Relaxed structures from a DFT study of interstitial F at the 1/2⟨111⟩ 71° mixed dislocation in Mo (Im-3m)

They can include metastable forms and reference structures, such as a clean host or a free molecule. Learned potentials proposed many of the starting structures, and made any amorphous part.

The defect in the dipole's cell (FMo609), relaxed in PBEsol with the first 414 atoms held:
610
Lattice="37.2058 0 -0.4518 1.2365 31.0146 0.4354 0 0 8.1315" pbc="T T T"
Mo 36.503 13.11 -0.17
Mo 28.993 4.07 -0.117
Mo 36.82 4.25 -0.085
Mo 21.181 4.267 -0.144
Mo 25.13 6.333 -0.12
Mo 32.86 6.316 -0.112
Mo 17.371 6.608 -0.111
Mo 28.992 8.49 -0.117
Mo 36.648 8.634 -0.127
Mo 21.357 8.67 -0.1
Mo 32.789 10.741 -0.128
Mo 25.204 10.775 -0.101
Mo 21.506 13.174 -0.055
Mo 13.905 9.036 0.001
Mo 17.725 11.089 -0.047
Mo 14.124 13.567 0.037
Mo 17.855 15.637 0.018
Mo 10.41 11.468 0.111
Mo 10.399 15.875 0.106
Mo 6.924 9.01 0.228
Mo 6.688 13.537 0.182
Mo 2.95 15.581 0.2
Mo 3.434 6.584 0.337
Mo 3.089 11.046 0.273
Mo 3.693 2.279 0.429
Mo 7.634 4.643 0.438
Mo 38.205 30.953 0.424
Mo 7.77 0.3 0.521
Mo 15.705 0.194 0.643
Mo 11.747 2.535 0.604
Mo 19.779 2.158 0.719
Mo 15.888 4.507 0.737
Mo 11.963 6.821 0.708
Mo 35.569 2.031 0.842
Mo 31.592 4.093 0.797
Mo 23.794 4.17 0.767
Mo 27.705 6.286 0.785
Mo 35.445 6.386 0.794
Mo 19.969 6.503 0.786
Mo 31.546 8.502 0.784
Mo 23.896 8.584 0.795
Mo 16.336 8.886 0.841
Mo 27.727 10.72 0.792
Mo 35.31 10.815 0.764
Mo 20.198 10.967 0.831
Mo 23.987 13.062 0.827
Mo 16.582 13.432 0.902
Mo 20.321 15.509 0.894
Mo 5.072 28.987 0.946
Mo 9.275 9.206 1.041
Mo 12.848 11.391 0.952
Mo 9.16 13.642 1.036
Mo 12.898 15.846 0.98
Mo 16.654 17.957 0.961
Mo 9.136 18.08 1.014
Mo 5.331 20.204 1.024
Mo 12.914 20.298 0.997
Mo 16.745 22.435 0.993
Mo 9.094 22.517 1.004
Mo 5.196 24.632 0.994
Mo 12.935 24.733 1.003
Mo 16.847 26.849 1.021
Mo 9.049 26.926 0.991
Mo 12.955 29.146 1.013
Mo 5.542 11.198 1.137
Mo 5.418 15.718 1.07
Mo 6.079 6.699 1.244
Mo 1.978 8.735 1.219
Mo 1.771 13.242 1.159
Mo 2.253 4.361 1.279
Mo 2.436 0.066 1.365
Mo 6.379 2.417 1.367
Mo 10.411 0.344 1.469
Mo 10.405 4.759 1.465
Mo 18.37 0.067 1.57
Mo 22.428 2.039 1.639
Mo 14.434 2.425 1.569
Mo 37.691 15.438 1.589
Mo 26.396 4.1 1.68
Mo 34.199 4.157 1.712
Mo 18.549 4.379 1.656
Mo 30.28 6.28 1.691
Mo 22.553 6.41 1.687
Mo 14.726 6.717 1.691
Mo 26.442 8.519 1.693
Mo 34.1 8.553 1.686
Mo 18.83 8.77 1.719
Mo 30.258 10.707 1.687
Mo 22.694 10.862 1.719
Mo 26.483 12.975 1.71
Mo 34.012 13.005 1.66
Mo 15.277 11.234 1.798
Mo 19.039 13.299 1.776
Mo 22.786 15.382 1.77
Mo 19.135 17.845 1.843
Mo 11.562 9.219 1.891
Mo 11.65 13.653 1.893
Mo 7.902 15.827 1.942
Mo 15.384 15.757 1.855
Mo 11.649 18.09 1.903
Mo 15.437 20.244 1.889
Mo 7.852 20.278 1.916
Mo 19.283 22.349 1.888
Mo 3.993 22.384 1.915
Mo 11.648 22.529 1.905
Mo 7.78 24.703 1.9
Mo 15.511 24.686 1.909
Mo 3.821 26.769 1.873
Mo 19.46 26.752 1.932
Mo 11.648 26.949 1.905
Mo 7.714 29.086 1.871
Mo 15.577 29.082 1.937
Mo 7.973 11.368 1.982
Mo 4.231 13.387 2.03
Mo 4.138 17.908 1.959
Mo 0.83 6.478 2.149
Mo 4.482 8.855 2.097
Mo 0.609 10.919 2.105
Mo 1.02 2.149 2.216
Mo 4.919 4.491 2.198
Mo 8.834 6.815 2.218
Mo 5.109 0.192 2.293
Mo 9.07 2.532 2.331
Mo 13.05 0.301 2.416
Mo 17.114 2.289 2.507
Mo 13.177 4.653 2.495
Mo 36.503 13.11 2.54
Mo 28.993 4.07 2.593
Mo 36.82 4.25 2.625
Mo 21.181 4.267 2.567
Mo 25.13 6.333 2.59
Mo 32.86 6.316 2.599
Mo 17.371 6.608 2.6
Mo 28.992 8.49 2.594
Mo 36.648 8.634 2.584
Mo 21.357 8.67 2.61
Mo 32.789 10.741 2.583
Mo 25.204 10.775 2.61
Mo 13.905 9.036 2.712
Mo 17.725 11.089 2.663
Mo 21.506 13.174 2.656
Mo 14.124 13.567 2.748
Mo 17.855 15.637 2.729
Mo 10.41 11.467 2.822
Mo 10.399 15.875 2.816
Mo 6.629 18.014 2.839
Mo 14.158 18.044 2.789
Mo 17.947 20.157 2.78
Mo 10.383 20.311 2.812
Mo 6.541 22.465 2.813
Mo 14.199 22.5 2.805
Mo 18.088 24.609 2.811
Mo 10.36 24.739 2.807
Mo 6.441 26.862 2.786
Mo 14.244 26.919 2.819
Mo 10.339 29.147 2.796
Mo 6.924 9.01 2.939
Mo 6.688 13.537 2.893
Mo 2.95 15.581 2.911
Mo 18.212 28.98 2.86
Mo 3.434 6.584 3.047
Mo 3.089 11.046 2.983
Mo 3.693 2.279 3.139
Mo 7.634 4.643 3.148
Mo 38.205 30.953 3.135
Mo 7.77 0.3 3.232
Mo 11.747 2.535 3.315
Mo 15.705 0.194 3.353
Mo 19.779 2.158 3.43
Mo 15.888 4.507 3.448
Mo 11.963 6.821 3.419
Mo 31.592 4.093 3.508
Mo 23.794 4.17 3.477
Mo 27.705 6.286 3.495
Mo 35.445 6.386 3.505
Mo 19.969 6.503 3.497
Mo 31.546 8.502 3.495
Mo 23.896 8.584 3.505
Mo 27.727 10.72 3.502
Mo 35.31 10.815 3.475
Mo 20.198 10.967 3.542
Mo 23.987 13.062 3.537
Mo 35.569 2.031 3.553
Mo 16.336 8.886 3.552
Mo 16.582 13.432 3.612
Mo 20.321 15.509 3.605
Mo 12.848 11.391 3.662
Mo 9.16 13.642 3.746
Mo 12.898 15.846 3.691
Mo 16.654 17.957 3.672
Mo 9.136 18.08 3.725
Mo 5.331 20.204 3.735
Mo 12.914 20.298 3.707
Mo 16.745 22.435 3.704
Mo 9.094 22.517 3.714
Mo 5.196 24.632 3.704
Mo 12.935 24.733 3.714
Mo 16.847 26.849 3.732
Mo 9.049 26.926 3.701
Mo 5.072 28.987 3.657
Mo 12.955 29.146 3.724
Mo 9.274 9.205 3.752
Mo 5.542 11.198 3.848
Mo 5.418 15.718 3.78
Mo 1.978 8.735 3.929
Mo 1.771 13.242 3.869
Mo 2.253 4.361 3.99
Mo 6.079 6.699 3.954
Mo 2.436 0.066 4.075
Mo 6.379 2.417 4.078
Mo 10.411 0.344 4.179
Mo 10.405 4.759 4.176
Mo 18.37 0.067 4.28
Mo 22.428 2.039 4.349
Mo 14.434 2.425 4.279
Mo 37.691 15.438 4.299
Mo 26.396 4.1 4.39
Mo 34.199 4.157 4.423
Mo 18.549 4.379 4.367
Mo 30.28 6.28 4.402
Mo 22.553 6.41 4.398
Mo 14.726 6.717 4.402
Mo 26.442 8.519 4.404
Mo 34.1 8.553 4.396
Mo 18.83 8.77 4.429
Mo 30.258 10.707 4.397
Mo 22.694 10.862 4.429
Mo 26.483 12.975 4.42
Mo 34.012 13.005 4.37
Mo 15.277 11.234 4.509
Mo 19.039 13.299 4.487
Mo 22.786 15.382 4.48
Mo 11.562 9.219 4.602
Mo 11.65 13.653 4.603
Mo 15.384 15.757 4.565
Mo 19.135 17.845 4.553
Mo 11.649 18.09 4.613
Mo 15.437 20.244 4.6
Mo 7.852 20.278 4.627
Mo 19.283 22.349 4.599
Mo 3.993 22.384 4.626
Mo 11.648 22.529 4.616
Mo 7.78 24.703 4.61
Mo 15.511 24.686 4.619
Mo 3.821 26.769 4.584
Mo 19.46 26.752 4.642
Mo 11.648 26.949 4.616
Mo 7.714 29.086 4.581
Mo 15.577 29.082 4.647
Mo 7.973 11.368 4.693
Mo 4.231 13.387 4.741
Mo 7.902 15.827 4.653
Mo 4.138 17.908 4.669
Mo 4.482 8.855 4.808
Mo 0.609 10.919 4.816
Mo 1.02 2.149 4.926
Mo 4.919 4.491 4.909
Mo 0.83 6.478 4.86
Mo 8.834 6.815 4.928
Mo 5.109 0.192 5.004
Mo 9.07 2.532 5.041
Mo 13.05 0.301 5.126
Mo 17.114 2.289 5.218
Mo 13.177 4.653 5.205
Mo 28.993 4.07 5.304
Mo 36.82 4.25 5.336
Mo 21.181 4.267 5.277
Mo 25.13 6.333 5.301
Mo 32.86 6.316 5.309
Mo 17.371 6.608 5.31
Mo 28.992 8.49 5.304
Mo 36.648 8.634 5.294
Mo 21.357 8.67 5.321
Mo 32.788 10.741 5.293
Mo 25.204 10.775 5.32
Mo 36.503 13.11 5.251
Mo 13.905 9.036 5.422
Mo 17.725 11.089 5.374
Mo 21.506 13.174 5.366
Mo 17.855 15.637 5.439
Mo 10.41 11.467 5.532
Mo 14.124 13.567 5.459
Mo 10.399 15.875 5.527
Mo 14.158 18.044 5.5
Mo 17.947 20.157 5.49
Mo 10.383 20.311 5.522
Mo 6.541 22.465 5.524
Mo 14.199 22.5 5.516
Mo 18.088 24.609 5.522
Mo 10.36 24.739 5.518
Mo 6.441 26.862 5.497
Mo 14.244 26.919 5.529
Mo 10.339 29.147 5.507
Mo 6.924 9.01 5.649
Mo 6.688 13.537 5.603
Mo 2.95 15.581 5.621
Mo 6.629 18.014 5.55
Mo 18.212 28.98 5.57
Mo 3.089 11.046 5.694
Mo 3.693 2.279 5.85
Mo 3.434 6.584 5.758
Mo 38.205 30.953 5.845
Mo 7.77 0.3 5.942
Mo 7.634 4.642 5.859
Mo 11.747 2.535 6.025
Mo 15.705 0.194 6.064
Mo 19.779 2.158 6.14
Mo 11.963 6.821 6.129
Mo 31.592 4.093 6.218
Mo 23.794 4.17 6.188
Mo 15.888 4.507 6.158
Mo 27.705 6.286 6.206
Mo 35.445 6.386 6.215
Mo 19.969 6.503 6.207
Mo 31.546 8.502 6.205
Mo 23.896 8.584 6.216
Mo 27.727 10.72 6.213
Mo 35.31 10.815 6.185
Mo 23.987 13.062 6.248
Mo 35.569 2.031 6.263
Mo 16.336 8.886 6.262
Mo 20.198 10.967 6.252
Mo 16.582 13.432 6.323
Mo 20.321 15.509 6.315
Mo 12.848 11.39 6.373
Mo 12.898 15.846 6.401
Mo 16.654 17.957 6.382
Mo 9.136 18.08 6.435
Mo 5.331 20.204 6.445
Mo 12.914 20.298 6.418
Mo 16.745 22.435 6.415
Mo 9.094 22.517 6.425
Mo 5.196 24.632 6.415
Mo 12.935 24.733 6.424
Mo 16.847 26.849 6.442
Mo 9.049 26.926 6.412
Mo 5.072 28.987 6.367
Mo 12.955 29.146 6.434
Mo 9.274 9.206 6.463
Mo 9.16 13.642 6.457
Mo 5.418 15.718 6.491
Mo 1.978 8.735 6.64
Mo 5.542 11.198 6.558
Mo 1.771 13.242 6.58
Mo 2.253 4.361 6.7
Mo 6.079 6.699 6.665
Mo 2.436 0.066 6.786
Mo 6.379 2.417 6.789
Mo 10.411 0.344 6.89
Mo 10.405 4.758 6.887
Mo 18.37 0.067 6.991
Mo 14.434 2.425 6.99
Mo 37.691 15.438 7.009
Mo 22.428 2.039 7.06
Mo 26.396 4.1 7.101
Mo 34.199 4.157 7.134
Mo 18.549 4.379 7.078
Mo 30.28 6.28 7.113
Mo 22.553 6.41 7.109
Mo 14.726 6.717 7.113
Mo 26.442 8.519 7.115
Mo 34.1 8.553 7.107
Mo 18.83 8.77 7.14
Mo 30.258 10.707 7.108
Mo 22.694 10.862 7.14
Mo 26.483 12.975 7.131
Mo 34.012 13.005 7.081
Mo 15.277 11.234 7.22
Mo 19.039 13.299 7.198
Mo 22.786 15.382 7.191
Mo 11.562 9.219 7.313
Mo 11.65 13.653 7.314
Mo 15.384 15.757 7.276
Mo 19.135 17.845 7.264
Mo 11.649 18.09 7.324
Mo 15.437 20.244 7.311
Mo 7.852 20.278 7.338
Mo 19.283 22.349 7.31
Mo 3.993 22.384 7.337
Mo 11.648 22.529 7.327
Mo 7.78 24.703 7.321
Mo 15.511 24.686 7.33
Mo 3.821 26.769 7.295
Mo 11.648 26.949 7.327
Mo 7.714 29.086 7.292
Mo 7.973 11.368 7.404
Mo 7.902 15.827 7.364
Mo 4.138 17.908 7.38
Mo 19.46 26.752 7.353
Mo 15.577 29.082 7.358
Mo 4.482 8.855 7.519
Mo 0.609 10.919 7.527
Mo 4.231 13.387 7.452
Mo 1.02 2.149 7.637
Mo 4.919 4.491 7.62
Mo 0.83 6.478 7.571
Mo 8.834 6.815 7.639
Mo 5.109 0.192 7.715
Mo 13.05 0.301 7.837
Mo 9.07 2.532 7.752
Mo 17.114 2.289 7.929
Mo 13.177 4.653 7.916
Mo 14.158 18.044 8.211
Mo 17.947 20.157 8.201
Mo 10.383 20.311 8.233
Mo 6.541 22.465 8.235
Mo 14.199 22.5 8.227
Mo 18.088 24.609 8.233
Mo 10.36 24.739 8.229
Mo 6.441 26.862 8.208
Mo 14.244 26.919 8.24
Mo 10.339 29.147 8.218
Mo 6.629 18.014 8.261
Mo 18.212 28.98 8.281
Mo 25.066 1.937 -0.151
Mo 32.739 15.188 -0.153
Mo 32.924 1.933 -0.082
Mo 28.991 12.927 -0.114
Mo 25.258 15.262 -0.067
Mo 21.601 17.717 0.012
Mo 25.356 19.778 -0.005
Mo 21.799 22.244 0.073
Mo 25.812 24.3 0.119
Mo 22.078 26.648 0.131
Mo 26.198 28.606 0.21
Mo 22.267 30.957 0.217
Mo 30.247 26.229 0.308
Mo 30.228 30.667 0.314
Mo 34.273 28.613 0.428
Mo 34.597 24.321 0.552
Mo 35.223 15.298 0.719
Mo 35.108 19.816 0.651
Mo 31.378 21.802 0.74
Mo 27.687 1.873 0.774
Mo 31.505 12.936 0.774
Mo 27.743 15.168 0.81
Mo 31.482 17.371 0.756
Mo 27.788 19.629 0.837
Mo 24.059 17.585 0.888
Mo 20.438 20.048 0.958
Mo 24.285 22.128 0.956
Mo 1.469 22.279 1.022
Mo 28.598 24.184 1.029
Mo 20.664 24.516 1.006
Mo 24.721 26.531 1.046
Mo 1.194 26.665 0.963
Mo 1.667 17.773 1.083
Mo 20.856 28.866 1.068
Mo 24.933 30.83 1.143
Mo 28.888 28.478 1.173
Mo 32.873 30.719 1.27
Mo 37.234 24.437 1.449
Mo 33.042 26.392 1.368
Mo 36.957 28.748 1.362
Mo 37.561 19.967 1.514
Mo 33.734 22.009 1.55
Mo 33.954 17.477 1.606
Mo 30.299 1.871 1.701
Mo 30.241 15.142 1.683
Mo 30.231 19.547 1.677
Mo 26.518 17.449 1.752
Mo 22.908 19.925 1.84
Mo 26.728 21.989 1.804
Mo 23.232 24.416 1.906
Mo 27.429 26.382 1.977
Mo 23.516 28.743 1.989
Mo 27.59 30.717 2.078
Mo 31.57 28.475 2.164
Mo 35.536 30.831 2.207
Mo 31.867 24.198 2.29
Mo 35.747 26.538 2.303
Mo 36.179 22.159 2.397
Mo 36.413 17.629 2.47
Mo 32.676 19.647 2.518
Mo 25.065 1.939 2.56
Mo 32.924 1.932 2.63
Mo 28.992 12.926 2.597
Mo 32.739 15.189 2.556
Mo 25.256 15.26 2.644
Mo 28.991 17.361 2.605
Mo 29.086 21.788 2.613
Mo 21.602 17.718 2.722
Mo 25.358 19.784 2.703
Mo 2.42 28.873 2.736
Mo 2.832 20.096 2.846
Mo 21.798 22.243 2.782
Mo 25.858 24.303 2.796
Mo 2.613 24.541 2.8
Mo 22.077 26.65 2.841
Mo 26.195 28.604 2.923
Mo 22.268 30.956 2.927
Mo 30.232 26.275 2.981
Mo 30.232 30.668 3.03
Mo 34.267 28.61 3.139
Mo 34.637 24.316 3.242
Mo 35.223 15.299 3.43
Mo 35.111 19.809 3.36
Mo 27.686 1.871 3.484
Mo 31.505 12.937 3.485
Mo 27.742 15.17 3.519
Mo 31.483 17.371 3.464
Mo 27.787 19.621 3.546
Mo 31.387 21.8 3.455
Mo 24.059 17.584 3.597
Mo 28.455 24.118 3.638
Mo 20.438 20.048 3.67
Mo 24.286 22.132 3.664
Mo 1.469 22.279 3.731
Mo 20.663 24.515 3.718
Mo 1.195 26.663 3.673
Mo 1.667 17.773 3.793
Mo 24.725 26.526 3.755
Mo 20.856 28.866 3.779
Mo 28.884 28.474 3.88
Mo 24.933 30.831 3.853
Mo 32.873 30.721 3.974
Mo 33.052 26.378 4.067
Mo 36.958 28.748 4.072
Mo 37.562 19.967 4.225
Mo 37.237 24.436 4.162
Mo 33.956 17.475 4.317
Mo 33.754 21.992 4.255
Mo 30.3 1.872 4.413
Mo 30.241 15.14 4.393
Mo 30.236 19.534 4.384
Mo 26.517 17.449 4.463
Mo 22.91 19.925 4.548
Mo 26.71 21.967 4.514
Mo 23.238 24.413 4.609
Mo 27.433 26.385 4.685
Mo 23.514 28.741 4.699
Mo 27.592 30.713 4.79
Mo 31.567 28.474 4.881
Mo 35.534 30.831 4.917
Mo 32.16 24.126 5.007
Mo 35.75 26.538 5.014
Mo 36.186 22.156 5.11
Mo 36.414 17.625 5.182
Mo 32.675 19.642 5.229
F 29.998 24.249 5.243
Mo 25.064 1.939 5.269
Mo 32.926 1.935 5.34
Mo 28.991 12.927 5.307
Mo 32.739 15.189 5.268
Mo 28.991 17.359 5.316
Mo 29.053 21.733 5.341
Mo 25.256 15.26 5.354
Mo 21.601 17.717 5.433
Mo 25.357 19.783 5.417
Mo 2.421 28.873 5.447
Mo 21.797 22.244 5.493
Mo 25.839 24.3 5.516
Mo 2.615 24.541 5.51
Mo 2.831 20.096 5.556
Mo 22.077 26.647 5.552
Mo 26.195 28.604 5.631
Mo 22.267 30.957 5.637
Mo 30.231 30.67 5.738
Mo 30.299 26.329 5.787
Mo 34.269 28.607 5.848
Mo 34.642 24.315 5.976
Mo 35.223 15.298 6.14
Mo 35.109 19.814 6.071
Mo 27.685 1.873 6.195
Mo 31.505 12.936 6.195
Mo 27.743 15.17 6.229
Mo 31.483 17.368 6.176
Mo 31.398 21.768 6.152
Mo 24.058 17.582 6.307
Mo 27.794 19.629 6.258
Mo 20.439 20.048 6.379
Mo 24.281 22.128 6.375
Mo 1.47 22.279 6.443
Mo 20.659 24.515 6.427
Mo 1.195 26.663 6.384
Mo 1.667 17.773 6.504
Mo 28.295 24.138 6.514
Mo 24.721 26.524 6.468
Mo 20.854 28.866 6.489
Mo 28.902 28.47 6.593
Mo 24.933 30.831 6.564
Mo 32.869 30.716 6.685
Mo 33.046 26.39 6.792
Mo 36.958 28.747 6.782
Mo 37.56 19.967 6.937
Mo 37.232 24.437 6.877
Mo 33.955 17.477 7.028
Mo 33.745 21.997 6.97
Mo 30.3 1.87 7.123
Mo 30.241 15.141 7.105
Mo 30.233 19.535 7.105
Mo 26.515 17.447 7.175
Mo 26.709 21.977 7.233
Mo 22.908 19.924 7.26
Mo 23.236 24.413 7.322
Mo 27.413 26.381 7.41
Mo 23.513 28.743 7.408
Mo 27.588 30.721 7.5
Mo 31.586 28.486 7.598
Mo 35.533 30.83 7.628
Mo 35.744 26.539 7.729
Mo 36.179 22.16 7.822
Mo 31.963 24.162 7.775
Mo 36.413 17.627 7.892
Mo 32.678 19.643 7.938
Mo 28.99 17.362 8.026
Mo 29.084 21.8 8.027
Mo 2.613 24.541 8.221
Mo 2.42 28.873 8.156
Mo 2.832 20.096 8.267

The defect in the perfect supercell (FMo216), relaxed in PBEsol with the first 18 atoms held:
217
Lattice="20.444 0 -0.9035 11.4997 19.9182 0 0 0 8.1315" pbc="T T T"
Mo 11.5 11.066 0
Mo 23 13.279 0
Mo 10.222 8.853 0.904
Mo 25.555 13.279 0.904
Mo 21.722 15.492 0.904
Mo 8.944 11.066 1.807
Mo 11.5 11.066 2.711
Mo 23 13.279 2.711
Mo 10.222 8.853 3.614
Mo 25.555 13.279 3.614
Mo 21.722 15.492 3.614
Mo 8.944 11.066 4.518
Mo 11.5 11.066 5.421
Mo 23 13.279 5.421
Mo 10.222 8.853 6.325
Mo 25.555 13.279 6.325
Mo 21.722 15.492 6.325
Mo 8.944 11.066 7.228
Mo 19.021 2.111 -0.166
Mo 3.892 2.209 -0.033
Mo 11.495 2.213 0.003
Mo 7.671 4.428 -0.002
Mo 15.321 4.435 0
Mo 3.838 6.648 0.002
Mo 11.496 6.641 0
Mo 19.152 6.665 -0.011
Mo 7.668 8.856 0.002
Mo 15.328 8.86 -0.001
Mo 23.009 8.872 -0.004
Mo 19.166 11.074 0.001
Mo 15.332 13.279 0
Mo 11.501 15.483 0
Mo 19.168 15.49 0
Mo 26.83 15.487 0.001
Mo 15.345 17.684 -0.006
Mo 22.997 17.701 0
Mo 11.507 19.899 0
Mo 19.176 19.915 -0.003
Mo 26.818 19.909 -0.001
Mo 10.223 -0.002 0.903
Mo 6.405 2.211 0.902
Mo 14.045 2.213 0.904
Mo 2.567 4.442 0.9
Mo 10.221 4.429 0.903
Mo 17.843 4.467 0.893
Mo 6.393 6.646 0.903
Mo 14.048 6.646 0.904
Mo 21.738 6.69 0.9
Mo 17.883 8.868 0.904
Mo 6.391 11.066 0.904
Mo 14.053 11.068 0.903
Mo 21.724 11.078 0.903
Mo 10.221 13.274 0.903
Mo 17.888 13.281 0.903
Mo 14.057 15.485 0.903
Mo 10.215 17.691 0.898
Mo 17.898 17.697 0.903
Mo 25.548 17.698 0.904
Mo 14.097 19.883 0.893
Mo 29.371 19.892 0.908
F 20.168 2.782 1.361
Mo 1.55 2.119 1.724
Mo 8.953 2.213 1.804
Mo 16.584 2.211 1.804
Mo 5.123 4.431 1.802
Mo 12.771 4.429 1.807
Mo 8.945 6.641 1.807
Mo 16.598 6.653 1.801
Mo 5.116 8.859 1.808
Mo 12.774 8.855 1.806
Mo 20.444 8.881 1.81
Mo 16.607 11.073 1.805
Mo 24.281 11.073 1.81
Mo 12.776 13.276 1.808
Mo 20.444 13.283 1.808
Mo 8.944 15.484 1.808
Mo 16.615 15.485 1.808
Mo 24.275 15.489 1.806
Mo 12.78 17.689 1.812
Mo 20.448 17.702 1.807
Mo 28.104 17.695 1.807
Mo 16.636 19.904 1.804
Mo 24.27 19.914 1.807
Mo 20.493 4.705 1.883
Mo 3.885 2.201 2.711
Mo 11.494 2.214 2.711
Mo 7.672 4.43 2.709
Mo 15.318 4.428 2.717
Mo 11.497 6.643 2.71
Mo 3.843 6.65 2.715
Mo 19.155 6.691 2.721
Mo 7.669 8.855 2.711
Mo 15.327 8.859 2.712
Mo 23.005 8.869 2.711
Mo 19.165 11.079 2.711
Mo 7.667 13.276 2.709
Mo 15.333 13.277 2.712
Mo 11.501 15.484 2.71
Mo 19.169 15.491 2.712
Mo 26.829 15.484 2.707
Mo 15.341 17.693 2.711
Mo 22.998 17.702 2.709
Mo 11.512 19.86 2.723
Mo 19.177 19.914 2.709
Mo 26.818 19.91 2.712
Mo 18.995 2.139 2.882
Mo 10.223 -0.001 3.614
Mo 6.41 2.213 3.617
Mo 14.039 2.212 3.613
Mo 2.573 4.431 3.614
Mo 10.221 4.427 3.615
Mo 17.875 4.443 3.615
Mo 6.393 6.644 3.614
Mo 14.048 6.646 3.613
Mo 21.747 6.691 3.646
Mo 17.876 8.873 3.618
Mo 6.391 11.067 3.615
Mo 14.053 11.067 3.613
Mo 21.723 11.076 3.617
Mo 10.221 13.275 3.613
Mo 17.888 13.28 3.614
Mo 14.058 15.486 3.614
Mo 10.222 17.688 3.615
Mo 17.895 17.699 3.614
Mo 25.548 17.696 3.614
Mo 14.071 19.893 3.624
Mo 29.363 19.888 3.629
Mo 8.945 2.213 4.515
Mo 16.55 2.209 4.539
Mo 5.119 4.426 4.514
Mo 12.769 4.432 4.517
Mo 20.445 4.434 4.528
Mo 8.946 6.642 4.517
Mo 16.604 6.649 4.515
Mo 5.115 8.858 4.519
Mo 12.775 8.856 4.517
Mo 20.442 8.87 4.522
Mo 16.608 11.069 4.518
Mo 24.281 11.07 4.519
Mo 12.776 13.276 4.517
Mo 20.446 13.282 4.518
Mo 8.943 15.483 4.517
Mo 16.614 15.487 4.518
Mo 24.276 15.488 4.516
Mo 12.783 17.693 4.521
Mo 20.447 17.702 4.517
Mo 28.096 17.677 4.514
Mo 16.625 19.913 4.517
Mo 24.269 19.912 4.516
Mo 1.306 2.194 4.56
Mo 3.846 2.21 5.419
Mo 11.498 2.213 5.422
Mo 19.14 2.198 5.422
Mo 7.671 4.432 5.422
Mo 15.318 4.432 5.422
Mo 3.84 6.646 5.424
Mo 11.497 6.642 5.421
Mo 19.161 6.659 5.423
Mo 7.669 8.854 5.422
Mo 15.325 8.856 5.422
Mo 23.01 8.87 5.429
Mo 19.166 11.078 5.423
Mo 7.667 13.277 5.42
Mo 15.334 13.28 5.422
Mo 11.5 15.484 5.422
Mo 19.168 15.491 5.422
Mo 26.829 15.486 5.42
Mo 15.342 17.695 5.422
Mo 22.998 17.702 5.421
Mo 11.505 19.896 5.428
Mo 19.176 19.913 5.421
Mo 26.815 19.907 5.422
Mo 10.222 0 6.323
Mo 6.404 2.213 6.317
Mo 14.026 2.216 6.327
Mo 2.573 4.435 6.324
Mo 10.221 4.426 6.324
Mo 17.874 4.442 6.319
Mo 6.394 6.644 6.325
Mo 14.048 6.645 6.325
Mo 21.724 6.655 6.325
Mo 17.884 8.867 6.325
Mo 6.389 11.067 6.326
Mo 14.055 11.068 6.323
Mo 21.723 11.076 6.325
Mo 10.222 13.275 6.324
Mo 17.889 13.279 6.323
Mo 14.054 15.484 6.323
Mo 10.22 17.689 6.324
Mo 17.899 17.699 6.322
Mo 25.546 17.696 6.327
Mo 14.066 19.905 6.321
Mo 29.354 19.868 6.306
Mo 1.285 2.21 7.216
Mo 8.95 2.214 7.225
Mo 16.574 2.205 7.216
Mo 5.12 4.431 7.223
Mo 12.77 4.431 7.23
Mo 20.442 4.462 7.183
Mo 8.945 6.643 7.228
Mo 16.604 6.652 7.224
Mo 5.119 8.856 7.227
Mo 12.774 8.855 7.228
Mo 20.446 8.869 7.226
Mo 16.607 11.071 7.228
Mo 24.28 11.071 7.231
Mo 12.777 13.277 7.229
Mo 20.445 13.283 7.229
Mo 8.943 15.481 7.228
Mo 16.613 15.49 7.23
Mo 24.276 15.49 7.226
Mo 12.782 17.694 7.233
Mo 20.448 17.702 7.228
Mo 28.101 17.688 7.229
Mo 16.626 19.908 7.222
Mo 24.27 19.914 7.23
Mo 7.665 13.276 8.131
